Relaxed structures from a DFT study of these cases:
- GaCl3 adsorbed on amorphous SiO2 with 4.1 OH per nm²
- the reaction O-H* + GaCl3 → O-GaCl2* + HCl on amorphous SiO2 with 4.1 OH per nm²

They can include metastable forms and reference structures, such as a clean host or a free molecule. Learned potentials proposed many of the starting structures, and made any amorphous part.

A slab (Cl3GaH12O60Si29), relaxed in r2SCAN+rVV10 with the first 34 atoms held:
105
Lattice="12.0481 0 0 -0.1842 12.0409 0 0 0 30" pbc="T T F"
H 6.495 8.504 6
H 1.397 2.37 6.221
H 5.891 4.253 6.189
H 11.44 11.547 6.236
O 0.269 11.59 6.618
O 0.771 2.226 6.933
O 8.161 3.645 7.092
H 10.634 4.226 7.212
Si 6.606 3.958 7.436
Si 6.571 8.685 7.449
Si 0.771 0.764 7.654
O 7.192 10.182 7.744
H 2.94 4.14 7.884
Si 9.444 3.98 8.027
O 5.941 2.668 8.148
O 7.549 7.546 8.092
O 5.076 8.57 8.086
O 2.237 0.405 8.21
O 6.488 5.182 8.481
O 9.145 0.083 8.704
O 11.695 0.874 8.784
O 9.067 5.368 8.81
O 3.884 10.753 8.875
O 9.703 2.679 8.951
Si 7.654 6.183 8.968
Si 7.948 10.878 9
Si 3.326 0.06 9.346
Si 10.2 1.178 9.301
Si 4.285 9.267 9.312
O 8.806 9.659 9.647
O 2.968 8.441 9.835
O 6.863 11.426 10.101
O 5.329 9.28 10.562
O 2.308 11.819 10.685
Si 3.011 4.297 9.331
O 3.006 5.893 9.463
O 4.472 1.165 9.662
Si 5.361 2.518 9.666
O 4.382 3.75 9.987
O 1.807 3.592 10.158
O 7.314 6.42 10.533
Si 2.849 7.022 10.576
O 6.532 2.636 10.8
O 10.342 1.085 10.902
Si 9.202 9.47 11.214
O 1.409 6.791 11.288
O 10.693 9.979 11.491
O 11.733 3.263 11.55
O 4.135 7.031 11.579
Si 1.3 3.308 11.674
O 8.995 7.958 11.715
Si 7.107 11.483 11.707
O 9.055 3.175 11.77
Si 10.461 2.347 11.921
Si 4.958 8.405 11.914
Si 7.617 2.445 11.987
Si 7.648 7.084 11.961
Si 2.013 0.281 12.142
O 7.939 0.867 12.052
O 8.194 10.37 12.099
O 1.955 1.914 12.219
O 0.337 11.779 12.362
O 6.406 7.999 12.494
O 1.686 4.572 12.648
O 5.872 11.299 12.735
Si 1.175 6.121 12.753
Si 11.437 10.563 12.802
O 3.967 9.259 12.854
O 7.924 6.03 13.152
O 11.707 6.153 13.347
O 2.768 11.623 13.268
O 10.726 1.809 13.409
O 0.245 9.306 13.35
O 7.148 2.791 13.509
O 1.963 7.165 13.732
O 10.377 11.21 13.864
Si 3.368 10.28 13.962
Si 1.177 8.456 14.373
Si 5.954 11.266 14.388
Si 10.338 0.669 14.49
Si 8.242 6.429 14.706
O 9.694 7.165 14.726
H 8.039 10.466 14.671
O 8.77 0.956 14.814
Si 7.406 1.823 14.796
Si 11.2 6.618 14.839
O 6.228 0.747 14.914
O 2.286 9.499 14.888
O 7.124 10.262 14.897
O 4.57 10.685 14.944
H 7.026 8.276 15.197
O 7.109 7.329 15.383
O 0.144 7.772 15.428
O 8.393 5.039 15.569
O 11.245 0.743 15.808
O 11.132 5.33 15.831
H 7.646 3.784 15.885
H 9.282 4.916 15.959
O 7.354 2.826 16.103
H 10.989 1.356 16.512
H 11.791 5.162 16.507
Cl 10.013 2.958 17.83
Cl 7.63 0.26 18.036
Ga 7.906 2.369 17.963
Cl 6.741 3.679 19.151

A slab (Cl3GaH12O60Si29), relaxed in r2SCAN+rVV10 with the first 34 atoms held:
105
Lattice="12.0481 0 0 -0.1842 12.0409 0 0 0 30" pbc="T T F"
H 6.495 8.504 6
H 1.397 2.37 6.221
H 5.891 4.253 6.189
H 11.44 11.547 6.236
O 0.269 11.59 6.618
O 0.771 2.226 6.933
O 8.161 3.645 7.092
H 10.634 4.226 7.212
Si 6.606 3.958 7.436
Si 6.571 8.685 7.449
Si 0.771 0.764 7.654
O 7.192 10.182 7.744
H 2.94 4.14 7.884
Si 9.444 3.98 8.027
O 5.941 2.668 8.148
O 7.549 7.546 8.092
O 5.076 8.57 8.086
O 2.237 0.405 8.21
O 6.488 5.182 8.481
O 9.145 0.083 8.704
O 11.695 0.874 8.784
O 9.067 5.368 8.81
O 3.884 10.753 8.875
O 9.703 2.679 8.951
Si 7.654 6.183 8.968
Si 7.948 10.878 9
Si 3.326 0.06 9.346
Si 10.2 1.178 9.301
Si 4.285 9.267 9.312
O 8.806 9.659 9.647
O 2.968 8.441 9.835
O 6.863 11.426 10.101
O 5.329 9.28 10.562
O 2.308 11.819 10.685
Si 3.011 4.297 9.331
O 3.007 5.892 9.463
O 4.472 1.165 9.662
Si 5.362 2.518 9.666
O 4.382 3.749 9.988
O 1.807 3.592 10.159
O 7.313 6.421 10.532
Si 2.85 7.022 10.576
O 6.532 2.636 10.801
O 10.34 1.084 10.902
Si 9.202 9.47 11.213
O 1.409 6.791 11.287
O 10.693 9.978 11.491
O 11.732 3.261 11.55
O 4.135 7.031 11.579
Si 1.299 3.308 11.674
O 8.995 7.957 11.714
Si 7.106 11.483 11.707
O 9.054 3.174 11.773
Si 10.46 2.345 11.922
Si 4.958 8.405 11.914
Si 7.616 2.444 11.989
Si 7.648 7.084 11.96
Si 2.012 0.28 12.143
O 7.939 0.866 12.053
O 8.193 10.369 12.099
O 1.955 1.914 12.219
O 0.337 11.778 12.362
O 6.405 7.999 12.494
O 1.683 4.572 12.648
O 5.871 11.299 12.734
Si 1.172 6.121 12.751
Si 11.437 10.562 12.802
O 3.967 9.258 12.855
O 7.924 6.029 13.15
O 11.701 6.157 13.338
O 2.766 11.621 13.268
O 10.727 1.806 13.409
O 0.246 9.307 13.351
O 7.146 2.79 13.511
O 1.959 7.163 13.732
O 10.374 11.208 13.862
Si 3.368 10.278 13.963
Si 1.176 8.455 14.374
Si 5.954 11.264 14.387
Si 10.338 0.667 14.491
H 8.035 10.443 14.633
Si 8.244 6.425 14.703
O 9.693 7.167 14.723
O 8.771 0.958 14.814
Si 7.406 1.821 14.798
Si 11.199 6.618 14.833
O 6.229 0.744 14.916
O 2.287 9.496 14.889
O 7.125 10.258 14.89
O 4.57 10.684 14.945
H 7.019 8.263 15.203
O 7.108 7.317 15.388
O 0.141 7.772 15.428
O 8.405 5.033 15.561
O 11.246 0.734 15.808
O 11.154 5.317 15.811
H 7.648 3.78 15.886
H 9.299 4.904 15.934
O 7.354 2.825 16.105
H 11.001 1.358 16.507
H 11.736 5.238 16.569
Cl 10.023 2.96 17.82
Cl 7.636 0.265 18.043
Ga 7.916 2.373 17.964
Cl 6.761 3.689 19.156

A slab (Cl3GaH12O60Si29), relaxed in r2SCAN+rVV10 with the first 34 atoms held:
105
Lattice="12.0481 0 0 -0.1842 12.0409 0 0 0 30" pbc="T T F"
H 6.495 8.504 6
H 1.397 2.37 6.221
H 5.891 4.253 6.189
H 11.44 11.547 6.236
O 0.269 11.59 6.618
O 0.771 2.226 6.933
O 8.161 3.645 7.092
H 10.634 4.226 7.212
Si 6.606 3.958 7.436
Si 6.571 8.685 7.449
Si 0.771 0.764 7.654
O 7.192 10.182 7.744
H 2.94 4.14 7.884
Si 9.444 3.98 8.027
O 5.941 2.668 8.148
O 7.549 7.546 8.092
O 5.076 8.57 8.086
O 2.237 0.405 8.21
O 6.488 5.182 8.481
O 9.145 0.083 8.704
O 11.695 0.874 8.784
O 9.067 5.368 8.81
O 3.884 10.753 8.875
O 9.703 2.679 8.951
Si 7.654 6.183 8.968
Si 7.948 10.878 9
Si 3.326 0.06 9.346
Si 10.2 1.178 9.301
Si 4.285 9.267 9.312
O 8.806 9.659 9.647
O 2.968 8.441 9.835
O 6.863 11.426 10.101
O 5.329 9.28 10.562
O 2.308 11.819 10.685
Si 3.012 4.295 9.331
O 3.014 5.891 9.462
O 4.473 1.164 9.661
Si 5.363 2.515 9.665
O 4.381 3.746 9.989
O 1.803 3.596 10.157
O 7.31 6.418 10.536
Si 2.852 7.021 10.573
O 6.537 2.634 10.794
O 10.336 1.081 10.903
Si 9.204 9.47 11.213
O 1.41 6.785 11.282
O 10.698 9.97 11.49
O 11.731 3.258 11.556
O 4.135 7.033 11.58
Si 1.298 3.305 11.671
O 8.997 7.953 11.713
Si 7.102 11.47 11.715
O 9.055 3.165 11.781
Si 10.462 2.334 11.931
Si 4.951 8.413 11.914
Si 7.613 2.44 11.99
Si 7.641 7.099 11.955
Si 2.006 0.28 12.139
O 7.92 0.861 12.074
O 8.191 10.36 12.089
O 1.954 1.914 12.217
O 0.334 11.773 12.346
O 6.401 8.01 12.495
O 1.693 4.568 12.647
Si 1.185 6.118 12.747
O 5.865 11.269 12.739
Si 11.43 10.566 12.803
O 3.954 9.259 12.854
O 7.906 6.053 13.166
O 2.756 11.627 13.268
O 10.735 1.795 13.414
O 11.72 6.133 13.355
O 0.239 9.306 13.356
O 7.131 2.812 13.502
O 1.968 7.166 13.724
O 10.381 11.218 13.858
Si 3.361 10.286 13.961
Si 1.178 8.456 14.368
Si 5.958 11.263 14.397
Si 10.317 0.659 14.501
Si 8.267 6.422 14.7
O 9.712 7.149 14.748
O 8.778 1.041 14.85
Si 7.387 1.839 14.789
Si 11.22 6.599 14.847
H 7.206 9.455 14.834
O 6.222 0.753 14.897
O 2.285 9.496 14.89
O 7.207 10.416 14.943
O 4.555 10.698 14.943
O 7.123 7.424 15.273
O 0.16 7.754 15.429
O 8.375 5.072 15.623
O 11.229 0.735 15.82
H 7.574 3.794 15.89
O 11.1 5.327 15.854
H 9.275 4.898 15.968
O 7.272 2.85 16.096
H 11.853 4.881 16.245
H 7.047 7.508 16.228
H 10.929 1.307 16.54
Cl 9.93 2.936 17.85
Ga 7.802 2.436 17.966
Cl 7.41 0.357 18.151
Cl 6.692 3.881 19.064

A slab (Cl3GaH12O60Si29), relaxed in r2SCAN+rVV10 with the first 34 atoms held:
105
Lattice="12.0481 0 0 -0.1842 12.0409 0 0 0 30" pbc="T T F"
H 6.495 8.504 6
H 1.397 2.37 6.221
H 5.891 4.253 6.189
H 11.44 11.547 6.236
O 0.269 11.59 6.618
O 0.771 2.226 6.933
O 8.161 3.645 7.092
H 10.634 4.226 7.212
Si 6.606 3.958 7.436
Si 6.571 8.685 7.449
Si 0.771 0.764 7.654
O 7.192 10.182 7.744
H 2.94 4.14 7.884
Si 9.444 3.98 8.027
O 5.941 2.668 8.148
O 7.549 7.546 8.092
O 5.076 8.57 8.086
O 2.237 0.405 8.21
O 6.488 5.182 8.481
O 9.145 0.083 8.704
O 11.695 0.874 8.784
O 9.067 5.368 8.81
O 3.884 10.753 8.875
O 9.703 2.679 8.951
Si 7.654 6.183 8.968
Si 7.948 10.878 9
Si 3.326 0.06 9.346
Si 10.2 1.178 9.301
Si 4.285 9.267 9.312
O 8.806 9.659 9.647
O 2.968 8.441 9.835
O 6.863 11.426 10.101
O 5.329 9.28 10.562
O 2.308 11.819 10.685
Si 2.982 4.273 9.339
O 2.866 5.861 9.535
O 4.463 1.175 9.662
Si 5.36 2.527 9.672
O 4.376 3.767 9.976
O 1.799 3.496 10.138
O 7.321 6.414 10.535
Si 2.843 7.038 10.606
O 6.519 2.64 10.818
O 10.349 1.071 10.899
Si 9.213 9.462 11.208
O 1.439 6.917 11.428
O 4.168 7.022 11.543
O 10.715 9.947 11.483
O 11.716 3.247 11.567
Si 1.282 3.262 11.658
O 9.013 7.948 11.7
Si 7.116 11.476 11.706
O 9.047 3.158 11.79
Si 10.444 2.321 11.932
Si 4.982 8.393 11.907
O 7.95 0.858 12.026
Si 7.602 2.43 12.016
Si 7.666 7.077 11.964
O 8.215 10.368 12.096
Si 2.03 0.257 12.154
O 1.93 1.886 12.244
O 0.381 11.701 12.4
O 6.431 8.011 12.481
O 1.675 4.567 12.582
O 5.885 11.28 12.738
Si 1.166 6.088 12.79
Si 11.464 10.49 12.805
O 3.959 9.206 12.86
O 7.949 6.051 13.169
O 0.263 9.194 13.322
O 2.824 11.617 13.256
O 10.733 1.748 13.404
O 11.725 6.169 13.411
O 7.146 2.741 13.535
O 2.02 7.025 13.913
O 10.411 11.134 13.878
Si 3.397 10.266 13.951
Cl 4.814 5.16 14.053
Si 1.175 8.44 14.43
Si 5.976 11.256 14.394
Si 10.32 0.603 14.472
H 8.053 10.432 14.596
Si 8.209 6.483 14.731
O 9.677 7.223 14.745
O 8.759 0.869 14.784
Si 7.418 1.818 14.872
Si 11.156 6.634 14.894
O 2.274 9.514 14.86
O 7.153 10.245 14.886
O 4.597 10.64 14.941
O 6.243 0.712 14.953
H 7.041 8.385 15.151
Ga 3.271 5.942 15.278
O 7.087 7.436 15.349
O 0.138 7.775 15.474
O 8.319 5.138 15.638
O 11.24 0.681 15.795
Cl 1.919 4.348 15.882
O 11.047 5.377 15.911
H 7.562 3.68 16.049
H 9.212 4.987 15.99
H 11.885 4.948 16.148
O 7.429 2.721 16.184
H 11.051 1.343 16.461
Cl 3.627 7.403 16.76

A slab (Cl3GaH12O60Si29), relaxed in r2SCAN+rVV10 with the first 34 atoms held:
105
Lattice="12.0481 0 0 -0.1842 12.0409 0 0 0 30" pbc="T T F"
H 6.495 8.504 6
H 1.397 2.37 6.221
H 5.891 4.253 6.189
H 11.44 11.547 6.236
O 0.269 11.59 6.618
O 0.771 2.226 6.933
O 8.161 3.645 7.092
H 10.634 4.226 7.212
Si 6.606 3.958 7.436
Si 6.571 8.685 7.449
Si 0.771 0.764 7.654
O 7.192 10.182 7.744
H 2.94 4.14 7.884
Si 9.444 3.98 8.027
O 5.941 2.668 8.148
O 7.549 7.546 8.092
O 5.076 8.57 8.086
O 2.237 0.405 8.21
O 6.488 5.182 8.481
O 9.145 0.083 8.704
O 11.695 0.874 8.784
O 9.067 5.368 8.81
O 3.884 10.753 8.875
O 9.703 2.679 8.951
Si 7.654 6.183 8.968
Si 7.948 10.878 9
Si 3.326 0.06 9.346
Si 10.2 1.178 9.301
Si 4.285 9.267 9.312
O 8.806 9.659 9.647
O 2.968 8.441 9.835
O 6.863 11.426 10.101
O 5.329 9.28 10.562
O 2.308 11.819 10.685
Si 3.01 4.297 9.33
O 3.003 5.893 9.463
O 4.473 1.166 9.664
Si 5.362 2.521 9.665
O 4.381 3.751 9.986
O 1.807 3.589 10.156
O 7.317 6.42 10.534
Si 2.847 7.022 10.576
O 6.537 2.652 10.794
O 10.349 1.091 10.902
Si 9.199 9.472 11.215
O 1.408 6.788 11.29
O 10.689 9.983 11.494
O 11.736 3.271 11.553
O 4.134 7.03 11.578
Si 1.304 3.308 11.674
O 8.994 7.96 11.718
Si 7.107 11.489 11.706
O 9.061 3.175 11.801
Si 10.47 2.347 11.928
Si 4.959 8.403 11.913
O 7.948 0.874 12.014
Si 7.616 2.446 11.984
Si 7.649 7.083 11.962
Si 2.015 0.28 12.143
O 8.189 10.371 12.103
O 1.954 1.912 12.22
O 0.343 11.771 12.361
O 6.405 7.999 12.492
O 1.698 4.569 12.647
O 5.879 11.328 12.749
Si 1.181 6.116 12.756
Si 11.445 10.555 12.803
O 3.971 9.263 12.852
O 7.925 6.032 13.155
O 0.252 9.293 13.339
O 2.771 11.624 13.269
O 10.768 1.795 13.408
O 11.718 6.137 13.361
O 7.114 2.767 13.502
O 1.973 7.16 13.732
O 10.402 11.201 13.882
Si 3.367 10.278 13.962
Si 1.18 8.447 14.371
Si 5.951 11.269 14.402
Si 10.324 0.67 14.476
H 8.03 10.46 14.642
O 8.734 0.895 14.699
Si 8.238 6.44 14.708
O 9.699 7.154 14.742
Si 7.401 1.803 14.786
Si 11.203 6.6 14.854
O 2.283 9.497 14.885
O 7.123 10.259 14.897
O 4.567 10.679 14.947
O 6.219 0.737 14.97
H 7.042 8.311 15.182
O 7.113 7.362 15.369
O 0.148 7.766 15.425
O 8.355 5.05 15.574
O 11.149 0.898 15.835
H 7.692 3.764 15.873
O 11.112 5.337 15.865
O 7.443 2.792 16.096
H 9.178 4.97 16.094
H 11.863 4.974 16.338
H 10.686 0.758 16.671
Cl 8.515 0.296 17.886
Ga 7.884 2.357 18
Cl 9.553 3.692 18.281
Cl 6.09 2.768 19.046

A slab (Cl3GaH12O60Si29), relaxed in r2SCAN+rVV10 with the first 34 atoms held:
105
Lattice="12.0481 0 0 -0.1842 12.0409 0 0 0 30" pbc="T T F"
H 6.495 8.504 6
H 1.397 2.37 6.221
H 5.891 4.253 6.189
H 11.44 11.547 6.236
O 0.269 11.59 6.618
O 0.771 2.226 6.933
O 8.161 3.645 7.092
H 10.634 4.226 7.212
Si 6.606 3.958 7.436
Si 6.571 8.685 7.449
Si 0.771 0.764 7.654
O 7.192 10.182 7.744
H 2.94 4.14 7.884
Si 9.444 3.98 8.027
O 5.941 2.668 8.148
O 7.549 7.546 8.092
O 5.076 8.57 8.086
O 2.237 0.405 8.21
O 6.488 5.182 8.481
O 9.145 0.083 8.704
O 11.695 0.874 8.784
O 9.067 5.368 8.81
O 3.884 10.753 8.875
O 9.703 2.679 8.951
Si 7.654 6.183 8.968
Si 7.948 10.878 9
Si 3.326 0.06 9.346
Si 10.2 1.178 9.301
Si 4.285 9.267 9.312
O 8.806 9.659 9.647
O 2.968 8.441 9.835
O 6.863 11.426 10.101
O 5.329 9.28 10.562
O 2.308 11.819 10.685
Si 3.058 4.34 9.324
O 3.143 5.936 9.397
O 4.474 1.16 9.66
Si 5.377 2.505 9.673
O 4.387 3.73 9.992
O 1.82 3.783 10.223
O 7.328 6.426 10.534
Si 2.901 7.006 10.554
O 6.536 2.621 10.812
O 10.387 1.117 10.901
O 1.461 6.621 11.23
Si 9.2 9.486 11.217
O 10.676 10.05 11.491
O 11.744 3.314 11.564
O 4.145 7.044 11.594
O 9.059 3.204 11.718
Si 1.3 3.334 11.676
O 9.021 7.966 11.705
Si 7.117 11.502 11.707
Si 10.457 2.387 11.91
Si 4.978 8.417 11.923
O 8 0.869 12.008
Si 7.641 2.442 11.995
Si 7.67 7.092 11.961
Si 2.023 0.302 12.132
O 1.999 1.95 12.141
O 8.173 10.36 12.103
O 0.329 11.865 12.369
O 6.428 8.016 12.483
O 5.874 11.362 12.731
O 1.667 4.539 12.84
Si 1.157 6.168 12.753
Si 11.417 10.648 12.798
O 3.993 9.275 12.863
O 7.938 6.056 13.164
O 2.778 11.635 13.241
O 11.698 6.187 13.332
O 0.243 9.397 13.327
O 10.705 1.88 13.411
O 7.234 2.777 13.516
O 1.946 7.277 13.627
Cl 4.663 4.264 13.677
O 10.374 11.283 13.875
Si 3.389 10.307 13.956
Si 1.162 8.534 14.343
Si 5.958 11.333 14.388
Si 10.309 0.748 14.504
Ga 2.793 3.972 14.602
Si 8.222 6.497 14.72
O 9.681 7.24 14.707
H 8.041 10.561 14.699
O 8.747 0.933 14.837
Si 11.172 6.672 14.83
O 6.224 0.792 14.935
Si 7.411 1.886 14.887
O 2.287 9.545 14.878
O 7.128 10.317 14.887
O 4.578 10.726 14.938
H 7.037 8.388 15.126
Cl 2.143 2.025 15.228
O 7.092 7.444 15.336
O 0.133 7.832 15.379
O 8.35 5.161 15.637
H -0.004 1.319 15.803
O 11.094 5.404 15.843
O 11.159 0.943 15.853
H 9.247 5.004 15.976
H 7.549 3.748 16.066
Cl 2.2 5.369 16.119
O 7.324 2.804 16.182
H 11.923 5.081 16.218

A slab (H12O60Si29), relaxed in r2SCAN+rVV10 with the first 34 atoms held:
101
Lattice="12.0481 0 0 -0.1842 12.0409 0 0 0 30" pbc="T T F"
H 6.495 8.504 6
H 1.397 2.37 6.221
H 5.891 4.253 6.189
H 11.44 11.547 6.235
O 0.269 11.591 6.618
O 0.771 2.226 6.933
O 8.161 3.645 7.092
H 10.633 4.226 7.212
Si 6.606 3.958 7.436
Si 6.571 8.685 7.449
Si 0.771 0.764 7.654
O 7.192 10.182 7.744
H 2.94 4.14 7.884
Si 9.444 3.98 8.027
O 5.941 2.668 8.148
O 7.549 7.546 8.092
O 5.076 8.57 8.086
O 2.237 0.405 8.21
O 6.488 5.182 8.481
O 9.145 0.083 8.704
O 11.695 0.874 8.784
O 9.067 5.368 8.81
O 3.884 10.753 8.875
O 9.703 2.679 8.951
Si 7.654 6.183 8.968
Si 7.948 10.878 9.001
Si 3.326 0.06 9.346
Si 10.2 1.178 9.301
Si 4.285 9.267 9.312
O 8.806 9.659 9.647
O 2.968 8.441 9.835
O 6.863 11.426 10.101
O 5.329 9.28 10.562
O 2.308 11.819 10.685
Si 3.016 4.297 9.33
O 3.015 5.893 9.456
O 4.471 1.164 9.66
Si 5.362 2.515 9.667
O 4.387 3.75 9.987
O 1.812 3.589 10.154
O 7.313 6.423 10.531
Si 2.849 7.019 10.572
O 6.524 2.615 10.814
O 10.338 1.092 10.903
Si 9.2 9.467 11.214
O 1.408 6.781 11.274
O 11.731 3.272 11.536
O 10.682 9.996 11.503
O 4.137 7.026 11.572
Si 1.3 3.313 11.669
O 8.997 7.956 11.711
Si 7.106 11.483 11.703
O 9.038 3.181 11.761
Si 10.452 2.368 11.905
Si 4.961 8.397 11.91
Si 7.612 2.436 12.001
Si 7.653 7.076 11.964
Si 2.006 0.28 12.142
O 7.948 0.858 12.071
O 8.182 10.36 12.104
O 1.948 1.914 12.218
O 0.326 11.79 12.372
O 6.408 7.995 12.495
O 1.689 4.573 12.641
Si 1.169 6.123 12.747
O 5.859 11.299 12.717
Si 11.425 10.575 12.815
O 3.97 9.254 12.851
O 7.935 6.022 13.144
O 11.708 6.158 13.336
O 2.759 11.615 13.267
O 10.707 1.841 13.4
O 0.231 9.325 13.368
O 7.149 2.77 13.527
O 1.964 7.178 13.708
O 10.352 11.23 13.872
Si 3.357 10.266 13.957
Si 1.161 8.445 14.374
H 7.99 10.291 14.413
Si 5.954 11.229 14.362
Si 10.339 0.698 14.477
Si 8.267 6.381 14.713
O 9.698 7.16 14.727
Si 7.395 1.823 14.831
O 7.131 10.219 14.846
O 6.264 0.687 14.936
O 8.799 1.012 14.892
Si 11.198 6.574 14.855
O 2.279 9.489 14.887
O 4.565 10.673 14.938
H 6.996 8.193 15.185
O 7.11 7.258 15.403
O 0.141 7.751 15.421
O 8.539 5.032 15.556
O 11.323 0.777 15.754
H 7.867 4.373 15.803
O 11.259 5.296 15.84
H 10.372 4.929 15.992
H 11.504 1.635 16.144
O 7.216 2.836 16.095
H 7.014 2.472 16.958

A slab (Cl2GaH11O60Si29), relaxed in r2SCAN+rVV10 with the first 34 atoms held:
103
Lattice="12.0481 0 0 -0.1842 12.0409 0 0 0 30" pbc="T T F"
H 6.495 8.504 6
H 1.397 2.37 6.221
H 5.891 4.253 6.189
H 11.44 11.547 6.235
O 0.269 11.591 6.618
O 0.771 2.226 6.933
O 8.161 3.645 7.092
H 10.633 4.226 7.212
Si 6.606 3.958 7.436
Si 6.571 8.685 7.449
Si 0.771 0.764 7.654
O 7.192 10.182 7.744
H 2.94 4.14 7.884
Si 9.444 3.98 8.027
O 5.941 2.668 8.148
O 7.549 7.546 8.092
O 5.076 8.57 8.086
O 2.237 0.405 8.21
O 6.488 5.182 8.481
O 9.145 0.083 8.704
O 11.695 0.874 8.784
O 9.067 5.368 8.81
O 3.884 10.753 8.875
O 9.703 2.679 8.951
Si 7.654 6.183 8.968
Si 7.948 10.878 9.001
Si 3.326 0.06 9.346
Si 10.2 1.178 9.301
Si 4.285 9.267 9.312
O 8.806 9.659 9.647
O 2.968 8.441 9.835
O 6.863 11.426 10.101
O 5.329 9.28 10.562
O 2.308 11.819 10.685
Si 3.016 4.298 9.331
O 3.014 5.894 9.458
O 4.469 1.165 9.659
Si 5.364 2.514 9.666
O 4.383 3.746 9.988
O 1.805 3.61 10.164
O 7.33 6.415 10.541
Si 2.854 7.021 10.571
O 6.536 2.619 10.791
O 10.353 1.095 10.902
Si 9.197 9.472 11.216
O 1.407 6.789 11.28
O 10.682 10.002 11.499
O 11.728 3.279 11.554
O 4.133 7.029 11.58
Si 1.294 3.316 11.675
O 9.005 7.958 11.722
Si 7.11 11.49 11.704
O 9.043 3.182 11.765
Si 10.45 2.362 11.918
Si 4.963 8.402 11.911
O 7.964 0.862 12.04
Si 7.61 2.436 11.995
Si 7.66 7.076 11.974
Si 2.017 0.289 12.142
O 8.179 10.359 12.1
O 1.955 1.924 12.216
O 0.34 11.795 12.377
O 6.408 7.991 12.488
O 1.676 4.579 12.662
Si 1.18 6.132 12.747
O 5.868 11.312 12.723
O 3.964 9.259 12.842
Si 11.415 10.598 12.81
O 7.942 6.045 13.185
O 2.783 11.637 13.262
O 10.716 1.835 13.409
O 11.709 6.154 13.362
O 0.22 9.332 13.36
O 7.108 2.779 13.491
O 1.954 7.189 13.72
Si 3.389 10.292 13.95
O 10.346 11.247 13.864
Si 1.184 8.493 14.358
Si 5.969 11.281 14.376
Si 10.289 0.71 14.493
H 8.053 10.457 14.545
Si 8.212 6.455 14.749
O 8.741 1.022 14.836
Si 11.188 6.699 14.806
O 9.685 7.204 14.759
O 6.222 0.738 14.926
Si 7.349 1.888 14.856
O 2.294 9.524 14.876
O 7.159 10.283 14.864
O 4.595 10.666 14.934
H 7.061 8.374 15.159
O 7.099 7.426 15.361
O 0.156 7.803 15.421
O 8.376 5.134 15.666
O 11.225 0.773 15.799
O 11.175 5.409 15.886
H 7.418 3.769 15.956
O 7.178 2.837 16.126
H -0.039 5.062 16.224
H 11.012 1.441 16.462
Ga 9.551 5.043 17.049
Cl 10.116 3.13 17.813
Cl 9.497 6.666 18.406
